Relaxed structures: amorphous Ge47Si15Te29S9

A learned potential made each cell by melting and quenching, and DFT then relaxed it at 0 K.

A cell of the glass, with its volume free (47 Ge, 9 S, 15 Si and 29 Te atoms), relaxed in r2SCAN+rVV10:
100
Lattice="13.9625 0 0 0 13.9625 0 0 0 13.9625" pbc="T T T"
Ge 8.005 5.942 0.035
Ge 0.53 10.496 0.24
Ge 11.44 12.269 0.167
Si 9.361 7.856 0.527
Ge 7.983 0.699 0.644
Ge 11.691 7.401 0.674
Ge 13.197 3.912 1.099
Ge 3.879 6.264 1.155
Te 12.089 1.56 1.343
Te 2.745 2.337 1.332
Te 3.157 8.921 1.412
Te 5.721 13.614 1.613
Ge 6.314 6.094 1.83
Ge 9.329 2.527 1.918
Ge 5.949 10.952 2.426
S 11.861 11.657 2.369
Si 13.858 10.924 2.477
Si 8.852 8.441 2.735
Te 6.658 3.651 2.829
Si 12.197 7.398 3.001
Te 8.644 10.999 3.038
Te 1.557 12.679 3.119
Ge 13.149 5.15 3.275
S 6.957 7.732 3.334
Ge 3.436 5.834 3.68
Ge 1.64 2.313 3.778
Ge 12.021 1.362 3.985
Te 0.019 8.881 4.004
S 10.324 7.549 4.067
Ge 6.136 0.386 4.176
Te 9.457 0.449 4.304
Ge 1.341 4.724 4.393
Te 11.363 3.838 4.619
Ge 4.999 4.177 4.821
Ge 0.228 0.338 4.85
Te 3.986 7.948 5.112
Te 5.294 11.9 5.128
Te 3.872 1.752 5.176
Ge 7.813 11.314 5.61
Ge 8.369 2.758 5.907
Te 11.459 11.246 5.933
Ge 9.505 12.936 6.524
S 6.852 1.089 6.808
Ge 1.103 4.624 6.823
Te 6.657 5.081 6.805
Te 7.826 9.06 6.783
Te 1.709 11.671 7.128
Ge 13.415 13.065 7.099
Si 3.156 7.17 7.348
Te 0.365 2.211 7.428
Ge 11.4 5.91 7.429
S 3.195 5.037 7.647
S 1.207 8.005 7.612
Ge 10.339 9.363 7.637
Ge 9.873 2.406 7.968
Ge 13.781 6.236 8.098
Ge 12.099 3.411 8.258
S 4.655 8.013 8.604
Si 6.049 1.597 8.722
Ge 9.486 0.086 8.974
Si 6.486 3.868 9.057
Te 3.623 1.186 9.234
Te 5.995 11.802 9.537
Te 9.808 11.341 9.582
Ge 8.842 3.898 9.702
S 12.588 8.99 9.664
Si 1.773 11.666 9.679
Ge 10.395 5.866 9.786
Ge 7.229 0.091 10.144
Si 3.758 12.797 10.251
Te 8.637 7.812 10.434
Ge 13.673 12.901 10.351
Ge 0.262 6.051 10.506
Si 12.176 10.955 10.479
Ge 3.592 7.744 10.609
Ge 12.515 2.951 10.683
Si 5.248 4.71 10.896
Ge 2.743 5.342 10.851
Ge 2.05 9.597 10.904
Si 0.044 8.339 11.175
Te 10.913 0.997 11.504
Ge 12.103 5.189 11.463
Te 0.954 2.276 11.604
Ge 6.832 6.354 11.849
Ge 9.004 2.81 11.895
Ge 7.143 1.302 12.367
Te 5.355 8.355 12.454
Ge 11.427 10.342 12.641
Ge 9.192 9.362 12.661
Te 5.251 3.097 12.821
Te 3.574 12.858 12.808
S 1.834 5.612 13.123
Ge 2.703 10.358 13.166
Ge 9.22 13.044 13.202
Te 13.894 12.974 13.213
Si 13.087 8.785 13.277
Te 7.389 11.119 13.322
Si 1.211 3.643 13.735
Ge 11.556 5.128 13.795
Si 9.432 4.041 13.926

A cell of the glass, with its volume free (47 Ge, 9 S, 15 Si and 29 Te atoms), relaxed in r2SCAN+rVV10:
100
Lattice="13.9695 0 0 0 13.9695 0 0 0 13.9695" pbc="T T T"
Ge 6.387 5.673 0.001
Te 13.37 9.283 0.097
S 7.066 11.815 0.093
Ge 12.541 6.724 0.156
S 8.8 8.728 0.226
Ge 2.954 3.608 0.779
Ge 0.398 3.692 1.034
Ge 3.114 7.652 1.148
Te 1.193 0.546 1.442
Te 9.921 5.022 1.388
Ge 5.263 8.708 1.564
Ge 6.657 2.386 1.876
Si 7.459 4.66 1.925
Ge 10.367 0.129 2.047
Te 4.762 11.127 2.397
Te 13.658 6.035 2.595
Ge 4.385 2.857 2.715
Te 1.079 11.339 2.944
Ge 8.238 1.027 3.121
Te 3.356 0.437 3.22
Te 12.147 1.838 3.248
Ge 1.913 7.271 3.267
Si 6.35 8.017 3.546
S 8.201 9.124 3.488
Te 10.566 11.642 3.543
Ge 6.815 5.736 3.954
Ge 10.875 4.11 4.26
Ge 12.991 11.996 4.337
Si 1.748 9.384 4.421
Te 7.073 13.098 4.477
Te 1.372 3.461 4.582
Ge 4.783 4.506 4.6
Si 3.945 10.176 4.621
Te 11.669 8.343 4.7
Te 8.639 2.809 5.064
Ge 2.715 5.732 5.091
Ge 12.837 0.291 5.293
Si 9.125 8.486 5.289
S 5.229 8.565 5.266
Ge 3.117 1.514 5.829
Te 8.314 6.212 6.058
Si 12.7 10.365 6.055
Te 3.908 12.088 6.337
Ge 8.442 0.382 6.379
Ge 10.814 13.62 6.58
Ge 0.755 1.03 6.742
Ge 0.821 9.399 6.664
Te 11.774 4.251 6.993
Ge 12.102 6.891 7.013
Ge 0.437 3.546 7.117
Te 4.689 3.671 7.078
Si 9.33 9.776 7.213
Si 11.058 11.322 7.403
Ge 6.393 1.066 7.724
Ge 2.19 5.462 7.716
Te 7.038 10.568 7.708
Ge 1.961 11.205 7.904
Ge 0.421 7.305 7.957
Te 4.086 8.044 8.268
Te 0.221 13.116 8.5
Te 10.14 7.735 8.588
Te 11.181 1.117 8.755
Ge 7.527 12.92 8.788
S 7.66 2.274 9.363
S 6.804 5.656 9.45
Te 3.924 0.4 9.691
Ge 3.041 9.95 9.8
Te 11.393 11.175 9.928
Ge 9.775 13.224 9.904
Si 2.473 4.529 10.007
S 0.539 3.527 10.141
Si 6.432 3.714 10.304
Ge 5.298 7.077 10.347
Te 13.539 8.045 10.341
Ge 4.147 2.868 10.614
Ge 5.914 12.897 10.707
Te 10.965 4.988 11.079
S 8.163 10.053 11.114
Ge 1.954 8.363 11.371
Ge 4.617 10.907 11.416
Ge 3.273 6.241 11.537
Ge 6.194 9.025 11.653
Si 13.201 4.051 11.772
Te 0.971 12.383 11.93
Ge 9.555 13.871 12.242
Ge 7.219 3.801 12.533
Te 13.002 1.707 12.719
Ge 7.138 13.69 12.71
Ge 3.899 2.071 13.02
Ge 9.644 3.772 12.989
S 0.332 5.375 13.062
Si 8.59 10.581 13.144
Ge 3.057 11.31 13.339
Te 10.766 11.796 13.328
Ge 2.647 13.798 13.349
Si 6.259 1.822 13.58
Ge 10.563 1.598 13.721
Si 1.865 9.147 13.668
Si 6.795 8.067 13.782
Ge 3.918 5.667 13.876

A cell of the glass, with its volume free (47 Ge, 9 S, 15 Si and 29 Te atoms), relaxed in r2SCAN+rVV10:
100
Lattice="13.9595 0 0 0 13.9595 0 0 0 13.9595" pbc="T T T"
Te 4.532 7.103 0.22
S 0.774 13.45 0.185
Si 13.586 1.349 0.402
Ge 9.97 13.312 0.353
Ge 4.086 11.295 0.532
Ge 3.061 13.728 0.457
S 11.191 5.78 0.986
Te 9.465 9.521 1.029
Ge 6.332 1.637 1.067
Ge 8.347 2.977 1.349
Si 12.563 7.407 1.308
Ge 13.278 11.216 1.499
Te 1.154 3.089 1.586
Ge 11.546 0.727 1.671
Ge 7.792 5.332 1.713
S 0.57 6.715 1.753
Ge 8.473 11.91 1.985
Ge 5.205 9.155 2.115
Si 9.854 6.068 2.632
Ge 11.777 9.307 2.669
Te 2.629 9.712 2.741
Ge 3.99 3.999 2.847
Ge 10.069 2.28 3
Si 5.11 1.854 3.13
Te 3.344 0 3.168
Si 9.678 8.288 3.251
Te 12.158 12.791 3.332
Ge 6.01 5.297 3.385
Ge 0.85 1.185 3.587
Ge 1.243 7.692 3.697
Ge 5.722 7.622 4.088
Ge 10.555 4.39 4.235
Te 13.138 4.456 4.458
Te 8.856 0.682 4.749
S 13.408 8.681 4.746
Te 6.016 11.611 4.722
Si 7.94 8.293 4.809
Si 6.539 1.789 5.014
Ge 3.359 4.135 5.241
Ge 6.887 4.144 5.371
Ge 2.237 6.318 5.478
Ge 1.679 2.366 5.695
Te 1.78 11.761 5.661
Ge 4.08 7.965 6.003
Si 7.752 10.275 5.999
Te 10.248 10.912 6.025
Ge 9.118 4.657 6.17
Ge 4.061 10.51 6.242
Te 12.616 0.456 6.638
Ge 8.917 7.061 6.588
Ge 0.157 5.593 6.659
Ge 1.52 0.122 6.906
Te 5.136 0.766 6.936
Ge 13.161 7.895 6.927
Ge 5.104 4.642 6.954
Ge 10.74 8.592 7.473
Ge 0.734 3.384 7.749
Si 5.178 6.858 7.873
Te 1.26 9.078 8.091
Ge 10.634 12.826 8.072
Ge 7.142 9.79 8.336
Si 4.801 2.838 8.445
Si 9.39 3.824 8.364
S 11.538 3.989 8.443
Si 7.402 7.33 8.431
Si 12.709 2.209 8.491
Te 4.745 10.756 8.784
Te 8.481 1.563 8.932
Te 12.57 11.405 9.222
Te 2.165 0.05 9.407
Ge 2.526 2.689 9.351
Ge 8.508 5.621 9.829
S 0.018 6.102 9.813
Ge 10.701 9.709 9.761
Te 8.568 11.321 9.89
Te 4.017 6.463 10.148
Ge 6.376 2.524 10.224
S 10.583 6.344 10.293
Ge 1.547 7.798 10.373
Te 12.392 0.865 10.607
Te 5.218 0.399 11.209
Ge 1.776 3.053 11.721
Ge 7.334 4.378 11.682
Ge 10.397 8.115 11.714
Si 13.849 5.732 11.877
Ge 4.806 8.513 11.877
Ge 9.204 0.334 12.11
Te 7.595 8.426 12.064
Si 13.444 2.438 12.237
Te 2.995 10.427 12.19
S 12.382 4.296 12.386
S 1.812 5.197 12.6
Te 9.354 2.981 12.848
Te 13.054 8.06 12.752
Ge 6.948 0.178 13.118
Te 11.785 11.782 13.227
Ge 6.969 6.249 13.466
Ge 2.919 2.124 13.685
Te 5.038 3.535 13.738
Te 6.706 11.652 13.763

A cell of the glass, with its volume free (47 Ge, 9 S, 15 Si and 29 Te atoms), relaxed in r2SCAN+rVV10:
100
Lattice="13.9551 0 0 0 13.9551 0 0 0 13.9551" pbc="T T T"
Si 0.497 12.093 0.05
Ge 3.961 0.391 0.265
Ge 1.483 0.433 0.384
Si 13.87 4.761 0.557
Te 7.583 1.815 0.699
Si 9.374 3.632 0.725
Si 9.175 7.727 0.652
Ge 13.028 8.397 0.792
Ge 4.538 11.978 0.793
Te 10.58 13.584 0.785
Si 8.18 5.635 0.989
S 3.725 7.751 1.171
Te 13.298 2.438 1.527
Ge 12.564 12.132 1.635
Te 7.019 11.913 1.781
Ge 0.037 6.582 2.083
Ge 11.986 9.849 2.416
Ge 10.919 3.155 2.532
Te 2.616 11.078 2.498
Si 2.253 7.175 2.644
Ge 9.814 8.644 2.753
Te 4.23 0.957 2.942
Ge 6.955 0.339 3.012
Te 7.333 5.726 3.418
S 13.294 13.292 3.521
Te 3.271 5.246 3.841
Si 9.704 6.544 4.003
Ge 1.802 9.03 4.136
Ge 10.343 1.422 4.222
Si 11.319 4.838 4.234
Te 9.894 12.779 4.229
Te 6.057 9.264 4.258
Ge 13.366 6.001 4.381
Ge 13.41 9.74 4.404
Ge 3.588 12.679 4.353
Ge 8.71 9.926 4.658
Te 0.69 2.183 4.829
Si 13.628 11.972 5.187
Ge 5.742 11.771 5.343
Ge 7.724 13.554 5.53
Te 8.296 2.269 5.652
Ge 1.312 4.844 5.731
Ge 12.43 7.937 5.695
Ge 12.168 1.94 5.802
Ge 1.797 12.714 6.075
Te 9.703 7.837 6.245
S 11.38 4.049 6.261
Ge 5.101 7.957 6.409
Ge 2.831 8.945 6.363
Te 4.256 1.643 6.719
Te 5.606 5.412 6.931
Ge 1.645 1.043 7.077
Ge 12.408 12.196 7.276
Si 2.869 11.099 7.515
Si 5.198 11.376 7.715
Ge 12.309 0.613 7.899
Te 1.707 7.079 7.862
Ge 13.325 8.222 7.939
Ge 8.605 13.231 7.858
Te 10.141 11.092 7.989
Te 6.108 9.15 8.474
Ge 13.678 10.517 8.828
Ge 10.088 1.081 8.855
Si 5.197 1.025 8.974
Ge 6.481 12.944 9.056
Te 13.135 3.524 9.324
Te 9.761 5.728 9.329
Ge 0.359 0.97 9.387
S 1.893 10.94 9.383
Te 6.826 2.897 9.507
Ge 5.489 5.332 9.61
Ge 11.984 7.133 9.702
Te 2.923 3.983 9.849
Ge 10.496 3.327 10.092
S 3.643 0.37 10.312
Te 8.887 9.212 10.631
Ge 13.375 5.563 10.955
Ge 13.192 10.08 11.243
Te 10.138 13.763 11.173
Te 3.442 7.68 11.338
Si 11.241 8.699 11.346
Si 3.119 2.035 11.573
Ge 1.8 5.642 11.629
Ge 6.547 7.535 11.662
Te 6.51 12.604 11.737
Te 13.272 12.624 11.784
Ge 7.8 1.124 11.909
S 1.191 1.59 12.303
Ge 10.677 3.219 12.678
Ge 8.614 11.033 12.733
S 4.191 10.551 12.948
Ge 12.006 1.093 13.012
S 4.564 2.378 13.032
Te 6.648 5.219 13.008
Ge 12.086 5.201 12.977
Ge 11.219 7.472 13.376
Ge 0.644 9.693 13.365
Si 2.92 8.906 13.489
S 1.919 4.763 13.701
Te 7.056 8.976 13.918

A cell of the glass, with its volume free (47 Ge, 9 S, 15 Si and 29 Te atoms), relaxed in r2SCAN+rVV10:
100
Lattice="13.9823 0 0 0 13.9823 0 0 0 13.9823" pbc="T T T"
Ge 3.154 1.43 0.221
Te 12.676 13.559 0.297
Ge 13.419 10.986 0.732
Te 4.318 12.676 0.661
Ge 8.619 13.916 0.892
Ge 6.012 8.845 1.117
Ge 5.417 2.682 1.258
Si 10.847 3.03 1.744
Te 1.951 5.155 1.723
Te 12.501 7.661 1.721
Si 6.556 13.003 1.815
Te 3.35 8.986 2.148
Te 9.605 11.01 2.155
S 9.606 4.657 2.291
S 12.846 3.04 2.524
Ge 9.907 1.019 2.626
Ge 6.996 10.758 2.607
Te 7.12 7.021 2.737
Ge 5.935 4.648 2.847
Ge 0.489 11.613 2.949
Ge 3.034 11.526 3.014
Ge 5.985 0.987 3.05
Ge 0.089 6.265 3.241
Te 1.878 1.291 3.264
Ge 10.431 8.074 3.399
Ge 3.683 5.293 3.642
Si 8.036 1.631 4.076
Si 12.732 4.473 4.123
Ge 10.639 5.668 4.139
Si 13.848 13.677 4.06
Si 11.398 13.903 4.179
Si 3.387 7.612 4.291
Ge 4.096 0.427 4.536
Si 10.474 11.692 4.488
Ge 13.951 9.969 4.663
Ge 7.294 3.763 4.827
Ge 1.082 7.821 4.841
Ge 6.572 11.156 5.015
Ge 11.554 9.626 5.122
Si 4.267 12.056 5.15
Ge 3.094 4.157 5.806
Si 8.742 0.568 5.995
S 10.862 1.032 5.978
S 13.213 3.476 5.956
Ge 8.612 12.169 5.989
Te 9.002 5.178 6.137
Ge 4.516 8.01 6.339
Te 6.957 8.927 6.374
Ge 0.643 11.176 6.645
Te 0.071 13.693 6.567
Te 4.033 1.844 6.798
Ge 0.966 4.547 6.961
Ge 0.56 6.947 7.046
Ge 2.979 11.322 7.108
Ge 6.532 3.009 7.166
Te 11.954 6.734 7.25
Te 4.476 5.629 7.483
Ge 11.46 9.295 7.611
S 7.847 1.243 7.792
Ge 3.535 9.225 8.213
Ge 8.733 11.492 8.43
Ge 13.627 10.102 8.579
Si 1.303 8.377 8.826
Te 6.177 12.156 9.049
Te 12.598 2.106 9.23
S 10.264 13.069 9.15
Ge 0.588 3.806 9.295
Te 7.381 6.744 9.281
Ge 9.536 9.227 9.288
Ge 1.878 1.193 9.447
Ge 5.702 9.461 9.507
Te 2.647 12.598 9.539
Ge 7.023 4.148 9.55
Te 9.495 3.458 10.314
Ge 10.033 6.299 10.264
Ge 0.348 11.442 10.508
Te 13.108 5.545 10.763
Si 0.973 7.231 10.865
Si 0.057 1.15 11.067
Si 10.729 12.433 11.114
Te 3.866 1.738 11.272
Ge 2.124 3.698 11.31
Te 11.056 9.949 11.369
Te 3.157 6.101 11.469
Te 7.25 0.788 11.64
Ge 12.912 13.171 11.724
Te 5.96 4.362 11.94
Te 4.079 9.473 11.875
Ge 5.324 11.996 11.881
Ge 6.839 6.988 11.992
Si 1.571 10.137 12.101
S 0.434 8.392 12.578
Ge 8.91 12.981 12.625
Te 7.537 10.735 12.742
Ge 9.038 3.784 12.949
Te 9.376 6.455 12.981
Te 0.533 2.638 13.131
S 11.097 3.004 13.606
S 1.63 11.301 13.831
Ge 7.513 2.011 13.964

A cell of the glass, with its volume free (47 Ge, 9 S, 15 Si and 29 Te atoms), relaxed in r2SCAN+rVV10:
100
Lattice="13.9281 0 0 0 13.9281 0 0 0 13.9281" pbc="T T T"
Te 4.378 2.03 0.064
Ge 4.767 6.148 0.237
Si 5.903 4.005 0.277
Ge 2.901 9.532 0.522
Si 7.72 11.842 0.689
Ge 2.04 13.406 0.832
Ge 12.143 9.164 1.024
Ge 1.885 1.992 1.119
Te 12.945 6.707 1.223
Ge 8.934 1.544 1.281
Ge 8.103 9.568 1.341
Ge 3.803 11.765 1.396
Ge 11.436 1.61 1.662
Ge 11.947 13.163 1.748
Ge 4.325 7.982 1.87
Ge 7.588 3.523 1.987
Si 10.268 9.951 2.409
Ge 0.286 12.606 2.366
Ge 8.314 13.344 2.409
Te 0.277 10.006 2.464
Ge 9.413 5.206 2.751
Si 6.506 8.52 2.803
Si 10.287 12.228 3.123
Te 0.172 4.186 3.211
Te 2.825 1.346 3.575
Ge 4.758 12.232 3.667
Ge 12.317 6.253 3.819
Ge 12.306 2.46 3.857
Ge 2.954 7.401 3.933
Te 6.36 2.475 4.081
Te 7.444 6.568 4.232
Ge 6.702 13.78 4.19
Te 3.932 5.011 4.282
S 10.126 3.285 4.416
Ge 5.784 10.057 4.47
Ge 1.019 13.613 4.509
Te 11.114 8.914 4.563
Ge 0.6 7.278 5.015
Ge 3.007 12.395 5.437
Te 10.804 12.703 5.542
Si 4.158 8.677 5.597
Ge 9.003 8.116 5.824
Ge 13.298 1.184 5.939
Te 0.38 9.815 6.062
Ge 8.228 12.884 6.195
Te 1.493 2.847 6.33
Si 9.83 3.298 6.548
Te 7.469 10.187 6.508
Si 2.807 10.311 6.596
Ge 3.684 5.607 6.803
S 11.862 6.301 6.828
S 8.405 1.743 6.965
Te 4.598 13.863 6.965
S 5.047 7.428 7.091
S 8.62 4.904 7.263
Ge 1.284 6.266 7.338
Si 9.962 6.587 7.52
Ge 11.936 2.732 7.592
Ge 13.896 4.232 8.072
Te 4.959 3.745 8.276
Te 0.162 13.201 8.386
Ge 2.738 1.773 8.596
S 3.213 10.477 8.694
Ge 8.475 12.864 8.697
Ge 0.304 10.258 8.993
S 12.076 9.153 9.07
Ge 4.254 12.457 9.18
Ge 8.548 1.36 9.26
Ge 10.981 1.841 9.633
Te 1.87 7.477 9.597
Ge 9.839 6.596 10
Te 6.576 11.604 9.969
S 10.76 12.219 9.955
Si 12.281 13.778 10.034
S 6.008 6.848 10.344
Te 1.086 3.29 10.367
Si 5.039 4.934 10.558
Te 12.273 5.826 10.677
Si 11.259 10.192 10.667
Te 8.923 9.1 10.816
Ge 2.655 5.345 10.987
Ge 6.646 1.35 11.09
Te 3.116 0.054 11.155
Ge 11.098 3.557 11.455
Ge 8.855 4.78 11.504
Ge 6.63 3.727 11.922
Te 0.839 10.496 11.947
Te 4.26 9.459 12.06
Ge 12.983 0.026 12.313
Si 5.74 7.546 12.402
Te 8.899 0.936 12.592
Si 1.242 12.955 12.554
Ge 9.142 12.177 12.653
Ge 12.296 10.396 12.821
Ge 7.968 8.189 13.21
Te 12.889 2.473 13.506
Te 2.242 5.868 13.49
Si 11.45 12.514 13.463
Te 5.599 12.58 13.597
Te 9.47 6.148 13.728
